Relaxed structures: I4/mcm Ta2B(101) on R-3m Bi4Se3(0001)

5 cells of Ta2B(101) on 7 of Bi4Se3(0001), with [10-1] along [10-10]; the film is strained by +3.8% and −1.8% in the plane and −0.5% along its normal. The learned potential PET-MAD placed the film on the substrate, for up to three pairs of terminations. DFT then relaxed up to 6 Å on each side of the interface, with the rest of the substrate held and the rest of the film rigid, and the same atoms of each slab alone.

The interface (35 B, 28 Bi, 21 Se and 70 Ta atoms), relaxed in r2SCAN+rVV10:
154
Lattice="0 7.4042 0 -14.9618 -3.7021 0 0 0 38.4" pbc="T T F"
Bi -12.824 -2.468 6.854
Bi -10.686 1.234 6.854
Bi -6.412 1.234 6.854
Bi -2.137 1.234 6.854
Bi -8.549 4.936 6.854
Bi -4.274 4.936 6.854
Bi 0.001 4.936 6.854
Bi -14.96 -3.702 8.602
Bi -12.823 0 8.602
Bi -8.548 0 8.602
Bi -4.273 0 8.602
Bi -10.685 3.702 8.602
Bi -6.41 3.702 8.602
Bi -2.136 3.702 8.602
Se -10.686 -1.233 11.197
Se -6.411 -1.233 11.197
Se -12.823 2.469 11.197
Se -8.548 2.469 11.197
Se -4.273 2.469 11.197
Se 0.001 2.469 11.197
Se -2.136 6.171 11.197
Bi -12.824 -2.468 12.699
Bi -10.687 1.234 12.699
Bi -6.412 1.234 12.699
Bi -2.137 1.234 12.699
Bi -8.55 4.936 12.699
Bi -4.275 4.936 12.699
Bi 0 4.936 12.699
Se -8.517 0.074 14.504
Se -14.875 3.654 14.525
Se -2.163 3.716 14.474
Se -4.233 0.116 14.588
Se -10.731 3.631 14.56
Se -6.385 3.64 14.577
Se -12.726 -0.071 14.695
Bi -12.828 2.455 16.034
Bi -4.173 2.528 16.044
Bi -6.389 -1.31 16.139
Bi -10.541 -1.164 16.227
Bi -14.277 -1.645 17.955
Se -11.095 0.9 18.045
Se -5.138 0.532 18.071
Se -5.696 4.232 18.149
Se -11.706 4.382 18.11
Bi -2.577 6.312 18.148
Se -14.753 1.256 18.209
Bi -8.257 2.535 18.538
Se -8.392 -1.263 18.571
Se -2.387 2.523 18.95
Ta -12.839 0.532 19.942
Ta -6.853 0.455 19.997
Ta -0.911 0.544 20.008
Ta -9.944 4.319 19.959
Ta -3.92 4.283 19.959
Ta -12.96 -2.445 20.506
Ta -10.048 1.24 20.54
Ta -4.024 1.178 20.478
Ta -6.964 4.906 20.486
B -11.921 2.61 20.642
B -5.886 2.556 20.638
Ta -0.95 4.957 20.562
B -2.958 6.338 20.612
B -14.868 -1.092 20.703
B -8.965 -1.05 20.688
Ta -10.997 -0.976 21.845
Ta -13.931 2.748 21.832
Ta -7.943 2.705 21.798
Ta -1.971 2.73 21.834
Ta -5.001 -1 21.854
B -14.869 -2.344 22.049
B -5.91 1.337 22.039
B -11.914 1.357 22.037
B -8.902 5.043 22.026
B -2.917 5.061 22.01
Ta -4.839 3.478 22.446
Ta -13.839 -0.196 22.464
Ta -7.862 -0.212 22.477
Ta -1.868 -0.195 22.452
Ta -10.832 3.492 22.456
Ta -3.945 1.171 23.649
Ta -6.933 4.862 23.64
Ta -0.963 4.88 23.641
Ta -12.916 -2.515 23.654
Ta -9.934 1.178 23.659
B -2.898 3.342 24.04
B -8.885 3.351 24.032
B -11.888 -0.354 24.058
B -5.904 -0.361 24.059
B -14.877 3.353 24.058
Ta -9.897 -1.789 24.285
Ta -12.894 1.918 24.289
Ta -6.901 1.916 24.286
Ta -0.907 1.917 24.296
Ta -3.907 5.605 24.282
Ta -13.896 -0.33 25.51
Ta -7.911 -0.33 25.51
Ta -1.926 -0.33 25.51
Ta -10.903 3.372 25.51
Ta -4.919 3.372 25.51
B -11.906 -1.814 25.825
B -14.899 1.888 25.825
B -8.914 1.888 25.825
B -2.929 1.888 25.825
B -5.921 5.59 25.825
Ta -13.897 -3.295 26.135
Ta -10.905 0.407 26.135
Ta -4.92 0.407 26.135
Ta -7.913 4.109 26.135
Ta -1.928 4.109 26.135
Ta -9.887 -1.824 27.37
Ta -12.879 1.878 27.37
Ta -6.894 1.878 27.37
Ta -0.91 1.878 27.37
Ta -3.902 5.58 27.37
B -14.885 0.497 27.541
B -8.9 0.497 27.541
B -2.916 0.497 27.541
B -11.893 4.199 27.541
B -5.908 4.199 27.541
Ta -12.939 -1.066 27.998
Ta -6.954 -1.065 27.998
Ta -9.946 2.637 27.998
Ta -3.961 2.637 27.998
Ta -0.969 6.339 27.998
Ta -13.814 -3.406 29.169
Ta -10.822 0.296 29.169
Ta -4.837 0.296 29.169
Ta -7.829 3.998 29.169
Ta -1.845 3.998 29.169
B -14.874 -1.289 29.63
B -8.889 -1.289 29.63
B -11.882 2.413 29.63
B -5.897 2.413 29.63
B -2.905 6.116 29.63
Ta -10.961 -2.632 29.84
Ta -13.954 1.07 29.84
Ta -7.969 1.07 29.84
Ta -1.984 1.07 29.84
Ta -4.977 4.772 29.84
B -14.849 -2.536 31.109
Ta -12.977 -1.135 31.077
Ta -6.992 -1.135 31.077
B -11.857 1.166 31.109
B -5.872 1.166 31.109
Ta -9.985 2.567 31.077
Ta -4 2.567 31.077
B -8.864 4.868 31.109
B -2.88 4.868 31.109
Ta -1.008 6.269 31.077
Ta -9.943 -0.419 31.562
Ta -3.959 -0.419 31.562
Ta -12.936 3.283 31.562
Ta -6.951 3.283 31.562
Ta -0.966 3.283 31.562

The strained slab of I4/mcm Ta2B(101) alone (35 B and 70 Ta atoms), relaxed in r2SCAN+rVV10:
105
Lattice="0 7.4042 0 -14.9618 -3.7021 0 0 0 25.6" pbc="T T F"
Ta -12.788 0.459 7.055
Ta -6.803 0.459 7.055
Ta -0.818 0.459 7.055
Ta -9.795 4.161 7.055
Ta -3.81 4.161 7.055
B -14.752 -1.122 7.51
B -8.768 -1.121 7.51
B -11.76 2.581 7.51
B -5.775 2.581 7.51
B -2.783 6.283 7.51
Ta -12.852 -2.473 7.571
Ta -9.86 1.229 7.571
Ta -3.875 1.229 7.571
Ta -6.867 4.931 7.571
Ta -0.882 4.931 7.571
Ta -10.834 -1.003 8.761
Ta -4.849 -1.003 8.761
Ta -13.826 2.699 8.761
Ta -7.841 2.699 8.761
Ta -1.857 2.699 8.761
B -14.771 -2.355 9.011
B -11.779 1.347 9.011
B -5.794 1.347 9.011
B -8.786 5.049 9.011
B -2.802 5.049 9.011
Ta -13.724 -0.235 9.444
Ta -7.739 -0.236 9.444
Ta -1.754 -0.235 9.444
Ta -10.731 3.467 9.444
Ta -4.747 3.467 9.444
Ta -12.813 -2.554 10.616
Ta -9.82 1.148 10.616
Ta -3.836 1.148 10.616
Ta -6.828 4.85 10.616
Ta -0.843 4.85 10.616
B -11.772 -0.377 11.019
B -5.787 -0.377 11.019
B -14.765 3.325 11.019
B -8.78 3.325 11.019
B -2.795 3.325 11.019
Ta -9.785 -1.812 11.258
Ta -12.777 1.89 11.258
Ta -6.792 1.89 11.258
Ta -0.807 1.89 11.258
Ta -3.8 5.592 11.258
Ta -13.786 -0.354 12.488
Ta -7.801 -0.354 12.488
Ta -1.816 -0.354 12.488
Ta -10.794 3.348 12.488
Ta -4.809 3.348 12.488
B -11.796 -1.837 12.803
B -14.789 1.865 12.803
B -8.804 1.865 12.803
B -2.819 1.865 12.803
B -5.812 5.567 12.803
Ta -13.788 -3.318 13.113
Ta -10.795 0.384 13.113
Ta -4.811 0.384 13.113
Ta -7.803 4.086 13.113
Ta -1.818 4.086 13.113
Ta -9.777 -1.848 14.348
Ta -12.769 1.854 14.348
Ta -6.785 1.854 14.348
Ta -0.8 1.854 14.348
Ta -3.792 5.556 14.348
B -14.775 0.474 14.519
B -8.791 0.474 14.519
B -2.806 0.474 14.519
B -11.783 4.176 14.519
B -5.798 4.176 14.519
Ta -12.829 -1.089 14.976
Ta -6.844 -1.089 14.976
Ta -9.836 2.613 14.976
Ta -3.852 2.613 14.976
Ta -0.859 6.315 14.976
Ta -10.712 0.273 16.147
Ta -4.727 0.273 16.147
Ta -13.704 3.975 16.147
Ta -7.72 3.975 16.147
Ta -1.735 3.975 16.147
B -14.764 -1.312 16.608
B -8.78 -1.312 16.608
B -11.772 2.39 16.608
B -5.787 2.39 16.608
B -2.795 6.092 16.608
Ta -10.852 -2.656 16.818
Ta -13.844 1.046 16.818
Ta -7.859 1.046 16.818
Ta -1.875 1.046 16.818
Ta -4.867 4.748 16.818
B -14.739 -2.56 18.087
Ta -12.867 -1.159 18.055
Ta -6.883 -1.159 18.055
B -11.747 1.142 18.087
B -5.762 1.142 18.087
Ta -9.875 2.544 18.055
Ta -3.89 2.544 18.055
B -8.754 4.844 18.087
B -2.77 4.844 18.087
Ta -0.898 6.246 18.055
Ta -9.834 -0.443 18.541
Ta -3.849 -0.443 18.541
Ta -12.826 3.26 18.541
Ta -6.841 3.26 18.541
Ta -0.856 3.26 18.541

The interface (35 B, 28 Bi, 21 Se and 70 Ta atoms), relaxed in r2SCAN+rVV10:
154
Lattice="0 7.4042 0 -14.9618 -3.7021 0 0 0 38.4" pbc="T T F"
Se -14.96 -3.698 6.703
Se -12.823 0.004 6.703
Se -8.548 0.004 6.703
Se -4.273 0.004 6.703
Se -10.685 3.706 6.703
Se -6.411 3.706 6.703
Se -2.136 3.707 6.703
Bi -14.959 -1.229 8.165
Bi -10.684 -1.229 8.165
Bi -6.409 -1.229 8.165
Bi -12.821 2.473 8.165
Bi -8.547 2.473 8.165
Bi -4.272 2.473 8.165
Bi -2.134 6.175 8.165
Se -12.822 -2.465 10.061
Se -14.959 1.237 10.061
Se -10.685 1.237 10.061
Se -6.41 1.237 10.061
Se -2.135 1.237 10.061
Se -8.547 4.94 10.061
Se -4.272 4.939 10.061
Bi -12.824 0 11.883
Bi -8.55 0 11.883
Bi -4.275 0 11.883
Bi 0 0 11.883
Bi -10.687 3.702 11.883
Bi -6.412 3.702 11.883
Bi -2.137 3.702 11.883
Se -14.954 -1.222 13.393
Se -10.699 -1.219 13.393
Se -6.41 -1.248 13.414
Se -12.812 2.474 13.383
Se -8.537 2.469 13.419
Se -4.27 2.457 13.413
Se -2.122 6.176 13.392
Bi -6.911 1.252 15.832
Bi -3.847 4.944 15.836
Bi -10.023 -2.429 15.997
Bi -0.929 1.234 16.008
Bi -3.87 0.371 17.037
Bi -6.715 4.094 17.008
Bi -0.847 4.124 16.984
Bi -9.764 0.467 17.053
Bi -12.73 3.893 17.211
Bi -13.082 -0.198 18.748
Bi -7.048 -0.198 18.797
Bi -1.152 -0.219 18.839
Bi -9.97 3.481 18.834
Bi -4.043 3.498 18.811
Ta -12.287 -2.61 20.101
Ta -0.373 4.785 20.121
Ta -9.277 1.085 20.172
Ta -3.374 1.085 20.165
Ta -6.315 4.794 20.159
Ta -9.326 -1.755 20.723
B -11.239 -0.412 20.668
B -5.261 -0.419 20.728
Ta -6.338 1.944 20.731
Ta -12.33 1.965 20.694
Ta -0.363 1.952 20.703
B -14.238 3.296 20.687
B -8.232 3.289 20.728
B -2.272 3.282 20.716
Ta -3.36 5.643 20.734
Ta -13.307 -0.293 21.975
Ta -7.325 -0.301 22.017
Ta -1.342 -0.296 22.008
Ta -10.323 3.403 22.005
Ta -4.336 3.4 22.02
B -11.293 -1.668 22.127
B -14.287 2.035 22.117
B -2.311 2.029 22.142
B -8.295 2.027 22.168
B -5.304 5.727 22.165
Ta -13.235 -3.242 22.618
Ta -10.253 0.458 22.629
Ta -7.246 4.161 22.65
Ta -1.255 4.155 22.635
Ta -4.254 0.451 22.654
Ta -9.326 -1.852 23.798
Ta -12.316 1.849 23.797
Ta -6.324 1.846 23.806
Ta -0.337 1.843 23.796
Ta -3.329 5.544 23.804
B -14.258 0.319 24.181
B -8.28 0.323 24.191
B -2.287 0.313 24.197
B -11.272 4.02 24.192
B -5.281 4.02 24.197
Ta -12.269 -1.129 24.434
Ta -0.292 6.275 24.442
Ta -6.285 -1.132 24.453
Ta -9.278 2.573 24.451
Ta -3.285 2.569 24.45
Ta -10.291 0.332 25.669
Ta -4.307 0.332 25.669
Ta -13.284 4.034 25.669
Ta -7.299 4.034 25.669
Ta -1.314 4.034 25.669
B -14.287 -1.152 25.983
B -8.302 -1.152 25.983
B -11.294 2.55 25.983
B -5.31 2.55 25.983
B -2.317 6.252 25.983
Ta -13.286 1.069 26.294
Ta -7.301 1.069 26.294
Ta -1.316 1.069 26.294
Ta -10.293 4.771 26.294
Ta -4.308 4.771 26.294
Ta -12.267 -1.163 27.529
Ta -6.283 -1.163 27.529
Ta -9.275 2.539 27.529
Ta -3.29 2.539 27.529
Ta -0.298 6.242 27.529
B -14.273 -2.543 27.7
B -11.281 1.159 27.7
B -5.296 1.159 27.7
B -8.289 4.861 27.7
B -2.304 4.861 27.7
Ta -9.334 -0.404 28.157
Ta -3.35 -0.404 28.157
Ta -12.327 3.298 28.157
Ta -6.342 3.298 28.157
Ta -0.357 3.298 28.157
Ta -13.202 0.958 29.328
Ta -7.218 0.958 29.328
Ta -1.233 0.958 29.328
Ta -10.21 4.66 29.328
Ta -4.225 4.66 29.328
B -11.27 -0.627 29.788
B -5.285 -0.627 29.788
B -14.262 3.075 29.788
B -8.277 3.075 29.788
B -2.293 3.075 29.788
Ta -13.342 -1.97 29.999
Ta -10.35 1.732 29.999
Ta -4.365 1.732 29.999
Ta -7.357 5.434 29.999
Ta -1.373 5.434 29.999
Ta -9.373 -0.473 31.235
Ta -3.388 -0.473 31.235
Ta -12.365 3.229 31.235
Ta -6.381 3.229 31.235
Ta -0.396 3.229 31.235
B -11.245 -1.874 31.268
B -14.237 1.828 31.268
B -8.252 1.828 31.268
B -2.268 1.828 31.268
B -5.26 5.53 31.268
Ta -12.324 0.243 31.721
Ta -6.339 0.243 31.721
Ta -0.354 0.243 31.721
Ta -9.331 3.945 31.721
Ta -3.347 3.945 31.721
